Relaxed structures: Na2LiSbO4

In strained Na2LiSbO4, one Li atom in 4 was replaced by Mg or Zn. All runs used one cell of 32 atoms, in which the atoms and the lattice normal to the strained plane relaxed.

Na2LiSbO4 (P-6m2), under -1% of biaxial strain in the (0001) plane (on the ordered crystal's own axes), relaxed in PBEsol (VASP):
{"group": "P-6m2", "cell": {"a": 3.566, "c": 9.315}, "sites": [["Li", "1b", 0, 0, 0.5], ["Na", "2h", "1/3", "2/3", 0.3197], ["O", "1c", "1/3", "2/3", 0], ["O", "1f", "2/3", "1/3", 0.5], ["O", "2g", 0, 0, 0.2007], ["Sb", "1a", 0, 0, 0]]}

Mg substituting for Li in Na2LiSbO4 (P-6m2), under -1% of biaxial strain in the (0001) plane (on the ordered crystal's own axes), 1 in 4, relaxed in PBEsol (VASP):
{"group": "P-6m2", "cell": {"a": 7.132, "c": 9.439}, "sites": [["Li", "3k", 0.0113, 0.5057, 0.5], ["Mg", "1b", 0, 0, 0.5], ["Na", "2i", "2/3", "1/3", 0.3152], ["Na", "6n", 0.1727, 0.3454, 0.3057], ["O", "1d", "1/3", "2/3", 0.5], ["O", "1e", "2/3", "1/3", 0], ["O", "2g", 0, 0, 0.2011], ["O", "3j", 0.1671, 0.3342, 0], ["O", "3k", 0.321, 0.1605, 0.5], ["O", "6n", 0.5015, 0.003, 0.1991], ["Sb", "1a", 0, 0, 0], ["Sb", "3j", 0.5006, 0.0011, 0]]}

Zn substituting for Li in Na2LiSbO4 (P-6m2), under -1% of biaxial strain in the (0001) plane (on the ordered crystal's own axes), 1 in 4, relaxed in PBEsol (VASP):
{"group": "P-6m2", "cell": {"a": 7.132, "c": 9.514}, "sites": [["Li", "3k", 0.0174, 0.5087, 0.5], ["Na", "2i", "2/3", "1/3", 0.3101], ["Na", "6n", 0.1694, 0.3388, 0.3057], ["O", "1d", "1/3", "2/3", 0.5], ["O", "1e", "2/3", "1/3", 0], ["O", "2g", 0, 0, 0.198], ["O", "3j", 0.1672, 0.3345, 0], ["O", "3k", 0.3189, 0.1594, 0.5], ["O", "6n", 0.5009, 0.0018, 0.1979], ["Sb", "1a", 0, 0, 0], ["Sb", "3j", 0.5004, 0.0007, 0], ["Zn", "1b", 0, 0, 0.5]]}
